Relaxed structures from a DFT study of these cases:
- the reaction Al* + F* + H(Me2amd)(g) → Al(Me2amd)* + HF(g) (Me2amd = N,N'-dimethylacetamidinate) at a top Al atom (originally bonded to 3 F and 3 O) on fluorinated α-Al2O3(0001), with 10.2 F per nm²
- the reaction Al(Me2amd)* + 2 F* → Al vacancy + AlF2(Me2amd)(g) (Me2amd = N,N'-dimethylacetamidinate) at a top Al atom (originally bonded to 3 F and 3 O) on fluorinated α-Al2O3(0001), with 10.2 F per nm²
- the reaction Al* + 3 F* → Al vacancy + AlF3(g) at a top Al atom (originally bonded to 3 F and 3 O) on fluorinated α-Al2O3(0001), with 10.2 F per nm²
- the reaction Al* + 3 F* + H(Me2amd)(g) → Al vacancy + AlF2(Me2amd)(g) + HF(g) (Me2amd = N,N'-dimethylacetamidinate) at a top Al atom (originally bonded to 3 F and 3 O) on fluorinated α-Al2O3(0001), with 10.2 F per nm²
- a top Al atom (originally bonded to 3 F and 3 O) carrying 1 Me2amd (the surface has 1 F fewer; Me2amd = N,N'-dimethylacetamidinate) on fluorinated α-Al2O3(0001), with 10.2 F per nm²

They can include metastable forms and reference structures, such as a clean host or a free molecule. Learned potentials proposed many of the starting structures, and made any amorphous part.

A slab (Al56C4F27H9N2O70), relaxed in r2SCAN+rVV10 with the first 42 atoms held:
168
Lattice="12.5758 0 0 -6.2879 10.891 0 0 0 30" pbc="T T F"
F 8.126 1.446 6.001
F 3.639 3.002 6.001
F -0.848 4.56 6
F 7.23 6.113 6.001
F 2.74 7.672 6
F -1.755 9.225 6
F 6.331 10.783 6
Al 0.031 0.167 7.603
Al 8.114 1.724 7.604
Al 3.624 3.28 7.603
Al -0.867 4.836 7.604
Al 7.217 6.391 7.604
Al 2.726 7.947 7.604
Al -1.766 9.503 7.603
F 8.436 0.029 8.319
F 3.944 1.584 8.319
F -0.547 3.14 8.318
F 7.538 4.697 8.318
F 3.046 6.253 8.318
F -1.445 7.808 8.318
F 6.639 9.364 8.318
O 11.106 0.622 8.385
O 1.325 1.072 8.357
O 6.614 2.178 8.385
O 9.409 2.628 8.357
O 2.123 3.734 8.385
O 4.918 4.184 8.357
O -2.368 5.29 8.385
O 0.427 5.74 8.357
O 5.716 6.846 8.385
O -4.065 7.295 8.357
O 1.225 8.402 8.385
O 4.02 8.852 8.357
O -3.267 9.957 8.384
O -0.472 10.407 8.357
Al 5.508 1.033 9.221
Al 1.017 2.589 9.221
Al 9.102 4.145 9.221
Al 4.61 5.701 9.221
Al 0.118 7.257 9.221
Al -4.372 8.813 9.221
Al 3.712 10.369 9.221
Al 2.67 0.477 9.541
Al 10.75 2.032 9.537
Al 6.247 3.581 9.547
Al -2.726 6.692 9.538
Al 5.358 8.246 9.538
Al 0.868 9.807 9.539
Al 1.765 5.133 9.551
O 4.299 0.106 10.472
O 6.817 0.519 10.488
O 9.613 0.903 10.468
O -0.205 1.672 10.461
O 2.324 2.083 10.491
O 5.121 2.451 10.479
O 7.877 3.229 10.457
O 10.411 3.646 10.487
O 0.624 4.012 10.482
O 3.383 4.78 10.467
O 5.914 5.196 10.473
O 8.716 5.571 10.473
O -1.108 6.336 10.471
O 1.42 6.753 10.489
O 4.219 7.125 10.466
O 6.99 7.888 10.461
O -3.062 8.304 10.485
O -0.265 8.684 10.475
O 2.496 9.44 10.466
O 5.019 9.862 10.483
O -4.75 10.238 10.462
Al 0.029 0.018 11.273
Al 8.086 1.575 11.283
Al 3.604 3.124 11.335
Al -0.888 4.684 11.315
Al 7.186 6.226 11.291
Al 2.713 7.776 11.298
Al -1.779 9.348 11.284
Al 0.898 2.604 11.838
Al 8.946 4.176 11.815
Al 4.46 5.688 11.825
Al -0.003 7.243 11.818
Al -4.484 8.798 11.807
Al 3.591 10.356 11.793
Al 5.378 1.047 11.85
O 8.386 0.142 12.64
O 11.184 0.5 12.613
O 1.077 0.952 12.645
O 6.695 2.045 12.648
O 9.186 2.526 12.601
O 4.695 4.057 12.625
O 7.437 4.808 12.648
O 0.196 5.604 12.638
O 5.765 6.736 12.609
O 8.309 7.148 12.638
O 1.283 8.3 12.635
O 3.799 8.707 12.645
O 6.579 9.467 12.611
O -3.192 9.845 12.615
O 3.863 1.668 12.663
O -0.633 3.219 12.687
O 2.188 3.607 12.657
O -2.317 5.143 12.685
O 2.955 6.36 12.668
O -1.506 7.914 12.658
O -0.674 10.281 12.703
Al 10.746 2.082 13.453
Al 5.45 8.326 13.532
Al 0.968 9.898 13.522
Al 2.684 0.549 13.557
Al 6.264 3.665 13.637
Al -2.655 6.784 13.593
Al 1.807 5.197 13.658
Al 8.054 1.623 13.887
Al -0.946 4.65 13.94
Al 7.09 6.236 13.875
Al 2.604 7.781 13.896
Al -1.878 9.323 13.872
Al 6.22 10.843 13.868
Al 3.513 3.095 13.964
F 7 0.405 14.697
O 9.636 1.142 14.749
F 5.088 2.735 14.726
O 7.672 3.131 14.746
O 6.792 7.772 14.712
O -3.006 8.228 14.732
O 5.082 9.703 14.677
F -2.243 10.799 14.725
O 2.452 1.929 14.773
F 0.586 4.279 14.755
O 3.189 4.653 14.781
O 5.995 5.144 14.759
F 8.656 5.675 14.783
O -1.328 6.19 14.785
O 1.485 6.695 14.757
F 4.15 7.241 14.826
F -0.331 8.833 14.827
O 2.289 9.328 14.788
O 10.527 3.462 14.864
O -4.83 10.51 14.862
O -0.415 1.398 14.985
Al 3.611 10.339 15.293
Al -4.542 8.794 15.433
Al 4.481 5.548 15.511
Al -0.026 7.113 15.496
Al 8.927 3.989 15.594
Al 1.231 1.271 15.797
Al 10.78 1.967 16.156
F 10.432 0.167 16.813
H 7.85 1.051 16.795
H -2.795 6.861 16.985
N 9.178 2.654 17.096
F 4.502 5.784 17.137
F -0.072 7.363 17.12
F -4.53 8.751 17.083
F -0.669 2.617 17.227
N 9.341 4.85 17.262
F 1.488 1.028 17.393
C 8.176 1.696 17.607
C -2.918 6.162 17.806
C 9.415 3.746 17.937
H 7.289 2.224 17.964
H 8.576 1.07 18.406
H -1.991 6.141 18.378
H -3.739 6.524 18.428
H -1.803 3.251 19.436
C 9.739 3.607 19.372
H 9.106 2.854 19.838
H 9.645 4.549 19.905

A slab (Al56C4F27H9N2O70), relaxed in r2SCAN+rVV10 with the first 42 atoms held:
168
Lattice="12.5758 0 0 -6.2879 10.891 0 0 0 30" pbc="T T F"
F 8.126 1.446 6.001
F 3.639 3.002 6.001
F -0.848 4.56 6
F 7.23 6.113 6.001
F 2.74 7.672 6
F -1.755 9.225 6
F 6.331 10.783 6
Al 0.031 0.167 7.603
Al 8.114 1.724 7.604
Al 3.624 3.28 7.603
Al -0.867 4.836 7.604
Al 7.217 6.391 7.604
Al 2.726 7.947 7.604
Al -1.766 9.503 7.603
F 8.436 0.029 8.319
F 3.944 1.584 8.319
F -0.547 3.14 8.318
F 7.538 4.697 8.318
F 3.046 6.253 8.318
F -1.445 7.808 8.318
F 6.639 9.364 8.318
O 11.106 0.622 8.385
O 1.325 1.072 8.357
O 6.614 2.178 8.385
O 9.409 2.628 8.357
O 2.123 3.734 8.385
O 4.918 4.184 8.357
O -2.368 5.29 8.385
O 0.427 5.74 8.357
O 5.716 6.846 8.385
O -4.065 7.295 8.357
O 1.225 8.402 8.385
O 4.02 8.852 8.357
O -3.267 9.957 8.384
O -0.472 10.407 8.357
Al 5.508 1.033 9.221
Al 1.017 2.589 9.221
Al 9.102 4.145 9.221
Al 4.61 5.701 9.221
Al 0.118 7.257 9.221
Al -4.372 8.813 9.221
Al 3.712 10.369 9.221
Al 2.667 0.474 9.546
Al 10.751 2.028 9.537
Al 6.247 3.58 9.547
Al 1.767 5.133 9.546
Al -2.728 6.694 9.539
Al 5.363 8.251 9.536
Al 0.865 9.808 9.54
O 4.3 0.109 10.472
O 6.815 0.517 10.487
O 9.61 0.904 10.468
O -0.208 1.674 10.462
O 2.323 2.088 10.487
O 5.119 2.453 10.482
O 7.874 3.228 10.46
O 10.408 3.643 10.489
O 0.622 4.016 10.476
O 3.386 4.783 10.462
O 5.917 5.198 10.476
O 8.716 5.569 10.475
O -1.101 6.329 10.481
O 1.419 6.751 10.498
O 4.223 7.128 10.463
O 6.993 7.888 10.455
O -3.056 8.299 10.481
O -0.266 8.681 10.479
O 2.495 9.441 10.469
O 5.015 9.864 10.481
O -4.75 10.238 10.461
Al 0.027 0.01 11.302
Al 8.08 1.57 11.28
Al 3.603 3.122 11.329
Al -0.89 4.674 11.303
Al 7.192 6.238 11.293
Al 2.721 7.785 11.293
Al -1.786 9.35 11.29
Al 0.9 2.593 11.823
Al 8.938 4.173 11.814
Al 4.481 5.691 11.81
Al -0.001 7.243 11.82
Al -4.482 8.814 11.816
Al 3.599 10.36 11.795
Al 5.354 1.045 11.864
O 8.384 0.14 12.643
O 11.183 0.493 12.616
O 1.068 0.96 12.631
O 9.183 2.525 12.606
O 2.174 3.633 12.63
O 4.689 4.058 12.62
O 2.975 6.375 12.649
O 5.766 6.743 12.606
O 8.31 7.15 12.64
O 1.288 8.295 12.642
O 6.57 9.471 12.588
O -3.169 9.839 12.602
O 3.841 1.666 12.681
O 6.685 2.044 12.653
O -0.633 3.234 12.683
O 7.433 4.806 12.656
O -2.321 5.15 12.68
O 0.207 5.582 12.673
O -1.492 7.905 12.666
O 3.801 8.715 12.658
O -0.668 10.281 12.706
Al 10.762 2.063 13.43
Al 5.473 8.357 13.529
Al 0.963 9.897 13.522
Al 6.252 3.662 13.64
Al 1.86 5.228 13.571
Al -2.655 6.796 13.591
Al 2.624 0.539 13.66
Al 8.043 1.623 13.882
Al 3.507 3.079 13.943
Al -0.985 4.646 13.919
Al 7.073 6.237 13.876
Al 2.612 7.783 13.899
Al -1.89 9.34 13.874
Al -6.281 10.886 13.941
F 7.003 0.4 14.703
O 2.333 1.997 14.718
F 5.068 2.738 14.733
O 1.479 6.658 14.734
O 6.782 7.76 14.718
O -2.978 8.208 14.743
O 5.105 9.733 14.689
O -4.771 10.409 14.744
F -2.225 10.824 14.735
O 9.616 1.132 14.751
O 7.655 3.121 14.762
O 3.162 4.651 14.751
O 5.976 5.138 14.758
F 8.643 5.676 14.79
O -1.316 6.164 14.795
F 4.131 7.236 14.839
F -0.322 8.833 14.824
O 2.287 9.317 14.803
O -0.44 1.527 14.895
O 10.481 3.481 14.853
F 0.529 4.108 14.894
Al 3.616 10.327 15.281
Al -4.534 8.8 15.41
Al 4.456 5.534 15.509
Al -0.023 7.12 15.478
Al 8.898 4.01 15.589
Al 0.988 2.479 15.749
Al 10.71 1.951 16.08
F 10.464 0.199 16.795
H 7.848 1.09 16.827
F -0.568 2.648 17.004
H -2.777 6.866 16.957
N 9.217 2.662 17.112
F 1.842 2.867 17.121
F 4.472 5.773 17.133
F -0.055 7.357 17.105
F -4.527 8.742 17.07
N 9.33 4.865 17.262
C 8.212 1.712 17.642
C -2.95 6.19 17.788
C 9.454 3.769 17.936
H 7.348 2.252 18.033
H 8.77 6.571 18.347
H 8.624 1.064 18.416
H -2.059 6.18 18.415
H -1.679 3.41 19.407
C 9.828 3.646 19.361
H 9.293 2.82 19.829
H 9.644 4.565 19.912

A slab (Al56C4F27H9N2O70), relaxed in r2SCAN+rVV10 with the first 42 atoms held:
168
Lattice="12.5758 0 0 -6.2879 10.891 0 0 0 30" pbc="T T F"
F 8.126 1.446 6.001
F 3.639 3.002 6.001
F -0.848 4.56 6
F 7.23 6.113 6.001
F 2.74 7.672 6
F -1.755 9.225 6
F 6.331 10.783 6
Al 0.031 0.167 7.603
Al 8.114 1.724 7.604
Al 3.624 3.28 7.603
Al -0.867 4.836 7.604
Al 7.217 6.391 7.604
Al 2.726 7.947 7.604
Al -1.766 9.503 7.603
F 8.436 0.029 8.319
F 3.944 1.584 8.319
F -0.547 3.14 8.318
F 7.538 4.697 8.318
F 3.046 6.253 8.318
F -1.445 7.808 8.318
F 6.639 9.364 8.318
O 11.106 0.622 8.385
O 1.325 1.072 8.357
O 6.614 2.178 8.385
O 9.409 2.628 8.357
O 2.123 3.734 8.385
O 4.918 4.184 8.357
O -2.368 5.29 8.385
O 0.427 5.74 8.357
O 5.716 6.846 8.385
O -4.065 7.295 8.357
O 1.225 8.402 8.385
O 4.02 8.852 8.357
O -3.267 9.957 8.384
O -0.472 10.407 8.357
Al 5.508 1.033 9.221
Al 1.017 2.589 9.221
Al 9.102 4.145 9.221
Al 4.61 5.701 9.221
Al 0.118 7.257 9.221
Al -4.372 8.813 9.221
Al 3.712 10.369 9.221
Al 2.67 0.476 9.542
Al 10.752 2.031 9.536
Al 6.248 3.583 9.543
Al -2.726 6.693 9.538
Al 5.358 8.247 9.54
Al 0.868 9.806 9.538
Al 1.765 5.133 9.551
O 7.873 3.233 10.449
O 4.3 0.103 10.471
O 6.815 0.517 10.484
O 9.617 0.903 10.469
O -0.202 1.668 10.466
O 2.324 2.082 10.492
O 5.122 2.452 10.473
O 10.413 3.646 10.483
O 0.624 4.01 10.481
O 3.383 4.781 10.466
O 5.912 5.199 10.472
O 8.714 5.575 10.472
O -1.108 6.335 10.47
O 1.42 6.752 10.489
O 4.219 7.127 10.469
O 6.989 7.891 10.465
O -3.062 8.303 10.485
O -0.265 8.682 10.475
O 2.498 9.439 10.465
O 5.021 9.863 10.49
O -4.75 10.24 10.471
Al 0.031 0.016 11.291
Al 8.081 1.575 11.279
Al 3.609 3.125 11.329
Al -0.89 4.684 11.312
Al 7.182 6.23 11.296
Al 2.712 7.778 11.299
Al -1.777 9.344 11.284
Al 5.384 1.043 11.845
Al 0.902 2.604 11.837
Al 8.934 4.185 11.807
Al 4.462 5.693 11.826
Al -0.002 7.237 11.819
Al -4.485 8.797 11.813
Al 3.593 10.356 11.795
O 8.38 0.139 12.625
O 11.204 0.507 12.623
O 3.872 1.669 12.648
O 6.691 2.042 12.644
O 9.163 2.53 12.568
O 4.696 4.06 12.622
O 7.429 4.819 12.636
O 0.197 5.595 12.635
O 5.767 6.743 12.615
O 8.312 7.148 12.647
O 1.283 8.296 12.634
O 6.586 9.476 12.633
O -3.186 9.841 12.614
O 1.078 0.961 12.673
O -0.633 3.208 12.684
O 2.191 3.605 12.656
O -2.319 5.133 12.679
O 2.956 6.36 12.669
O -1.506 7.907 12.659
O 3.803 8.712 12.652
O -0.67 10.275 12.703
Al 10.697 2.096 13.393
Al 2.706 0.548 13.535
Al 5.456 8.331 13.546
Al 0.973 9.899 13.52
Al 6.272 3.67 13.632
Al -2.654 6.771 13.6
Al 1.805 5.191 13.658
Al 8.046 1.624 13.895
Al -0.952 4.632 13.939
Al 7.098 6.229 13.884
Al 2.602 7.774 13.896
Al -1.87 9.311 13.873
Al 6.219 10.864 13.912
Al 3.53 3.101 13.952
F 7.016 0.401 14.703
O 9.679 1.101 14.657
F 5.099 2.736 14.716
O 7.687 3.163 14.706
O 6.8 7.766 14.729
O -2.997 8.218 14.738
O 5.089 9.707 14.702
F -2.23 10.792 14.72
O 2.492 1.918 14.759
O 10.524 3.413 14.829
F 0.581 4.269 14.757
O 3.188 4.65 14.781
O 5.989 5.148 14.759
F 8.655 5.644 14.798
O -1.326 6.176 14.771
O 1.482 6.688 14.759
F 4.151 7.244 14.825
F -0.332 8.82 14.837
O 2.285 9.317 14.785
O -4.804 10.502 14.869
O -0.368 1.383 15.181
Al 3.597 10.335 15.29
Al -4.526 8.782 15.438
Al 4.476 5.548 15.512
Al -0.036 7.099 15.491
Al 8.949 3.932 15.652
Al 1.326 1.221 15.797
Al 10.698 1.959 16.142
F 8.996 2.39 16.64
F 10.351 0.201 16.822
F 4.478 5.801 17.135
H 8.195 6.248 17.105
F -0.111 7.293 17.124
F -4.542 8.853 17.089
N 9.688 4.78 17.169
H -2.759 6.908 17.319
F 1.554 1.219 17.416
N -1.353 3.04 17.62
C -3.42 6.082 17.589
C -1.896 4.241 17.892
H -0.52 1.333 18.506
C -0.619 2.394 18.722
H 8.969 6.12 18.661
H 0.391 2.783 18.848
H -1.315 6.076 18.817
C -1.374 5.019 19.065
H -0.385 4.682 19.356
H -1.165 2.49 19.662
H -2.04 4.91 19.926

A slab (Al56C4F27H9N2O70), relaxed in r2SCAN+rVV10 with the first 42 atoms held:
168
Lattice="12.5758 0 0 -6.2879 10.891 0 0 0 30" pbc="T T F"
F 8.126 1.446 6.001
F 3.639 3.002 6.001
F -0.848 4.56 6
F 7.23 6.113 6.001
F 2.74 7.672 6
F -1.755 9.225 6
F 6.331 10.783 6
Al 0.031 0.167 7.603
Al 8.114 1.724 7.604
Al 3.624 3.28 7.603
Al -0.867 4.836 7.604
Al 7.217 6.391 7.604
Al 2.726 7.947 7.604
Al -1.766 9.503 7.603
F 8.436 0.029 8.319
F 3.944 1.584 8.319
F -0.547 3.14 8.318
F 7.538 4.697 8.318
F 3.046 6.253 8.318
F -1.445 7.808 8.318
F 6.639 9.364 8.318
O 11.106 0.622 8.385
O 1.325 1.072 8.357
O 6.614 2.178 8.385
O 9.409 2.628 8.357
O 2.123 3.734 8.385
O 4.918 4.184 8.357
O -2.368 5.29 8.385
O 0.427 5.74 8.357
O 5.716 6.846 8.385
O -4.065 7.295 8.357
O 1.225 8.402 8.385
O 4.02 8.852 8.357
O -3.267 9.957 8.384
O -0.472 10.407 8.357
Al 5.508 1.033 9.221
Al 1.017 2.589 9.221
Al 9.102 4.145 9.221
Al 4.61 5.701 9.221
Al 0.118 7.257 9.221
Al -4.372 8.813 9.221
Al 3.712 10.369 9.221
Al 2.67 0.477 9.541
Al 10.751 2.032 9.537
Al 6.247 3.581 9.547
Al -2.726 6.692 9.538
Al 5.358 8.246 9.537
Al 0.868 9.807 9.538
Al 1.765 5.133 9.551
O 4.299 0.106 10.472
O 6.817 0.519 10.488
O 9.613 0.903 10.468
O -0.205 1.672 10.461
O 2.324 2.083 10.491
O 5.121 2.451 10.479
O 7.877 3.229 10.457
O 10.411 3.646 10.488
O 0.624 4.012 10.482
O 3.383 4.78 10.467
O 5.914 5.196 10.473
O 8.715 5.571 10.473
O -1.108 6.336 10.471
O 1.42 6.754 10.489
O 4.219 7.125 10.466
O 6.989 7.888 10.461
O -3.062 8.304 10.485
O -0.265 8.684 10.476
O 2.496 9.44 10.466
O 5.019 9.862 10.483
O -4.75 10.238 10.462
Al 0.029 0.018 11.273
Al 8.086 1.575 11.283
Al 3.604 3.124 11.335
Al -0.889 4.684 11.315
Al 7.186 6.226 11.291
Al 2.713 7.777 11.298
Al -1.779 9.348 11.284
Al 0.898 2.604 11.838
Al 8.946 4.175 11.815
Al 4.46 5.688 11.825
Al -0.003 7.243 11.818
Al -4.484 8.798 11.807
Al 3.592 10.357 11.792
Al 5.378 1.047 11.85
O 8.386 0.142 12.64
O 11.184 0.5 12.614
O 1.077 0.952 12.645
O 6.695 2.045 12.648
O 9.186 2.526 12.601
O 4.695 4.057 12.625
O 7.436 4.809 12.648
O 0.196 5.604 12.638
O 5.765 6.736 12.609
O 8.309 7.148 12.638
O 1.283 8.3 12.635
O 3.799 8.708 12.645
O 6.579 9.467 12.611
O -3.192 9.845 12.615
O 3.863 1.669 12.663
O -0.633 3.219 12.687
O 2.188 3.607 12.657
O -2.317 5.143 12.685
O 2.955 6.36 12.668
O -1.506 7.914 12.658
O -0.673 10.281 12.703
Al 10.746 2.082 13.453
Al 5.45 8.326 13.532
Al 0.968 9.899 13.522
Al 2.684 0.548 13.557
Al 6.264 3.665 13.637
Al -2.655 6.784 13.593
Al 1.807 5.197 13.658
Al 8.054 1.623 13.887
Al -0.946 4.65 13.94
Al 7.09 6.236 13.875
Al 2.604 7.781 13.896
Al -1.878 9.323 13.872
Al 6.22 10.843 13.868
Al 3.513 3.095 13.964
F 7 0.405 14.697
O 9.636 1.142 14.75
F 5.088 2.735 14.726
O 7.672 3.131 14.746
O 6.792 7.772 14.712
O -3.006 8.228 14.732
O 5.082 9.703 14.677
F -2.243 10.799 14.725
O 2.452 1.929 14.773
F 0.586 4.28 14.755
O 3.189 4.653 14.781
O 5.995 5.144 14.758
F 8.656 5.675 14.783
O -1.328 6.19 14.785
O 1.485 6.695 14.758
F 4.15 7.241 14.826
F -0.331 8.833 14.828
O 2.289 9.328 14.788
O 10.527 3.462 14.864
O -4.83 10.51 14.862
O -0.415 1.398 14.985
Al 3.611 10.339 15.292
Al -4.542 8.794 15.433
Al 4.481 5.548 15.511
Al -0.027 7.113 15.496
Al 8.927 3.989 15.594
Al 1.231 1.271 15.797
Al 10.78 1.966 16.157
F 10.432 0.167 16.813
H 7.857 1.045 16.797
H -2.785 6.857 16.979
N 9.178 2.655 17.096
F 4.503 5.784 17.137
F -0.073 7.361 17.121
F -4.531 8.752 17.083
F -0.67 2.616 17.229
N 9.34 4.851 17.262
F 1.488 1.028 17.393
C 8.176 1.696 17.607
C -2.925 6.166 17.803
C 9.414 3.747 17.937
H 7.285 2.224 17.954
H 8.574 1.078 18.412
H -2.009 6.147 18.392
H -3.757 6.534 18.406
H 10.719 3.15 19.45
C 9.726 3.602 19.374
H 9.019 2.922 19.849
H 9.716 4.557 19.893
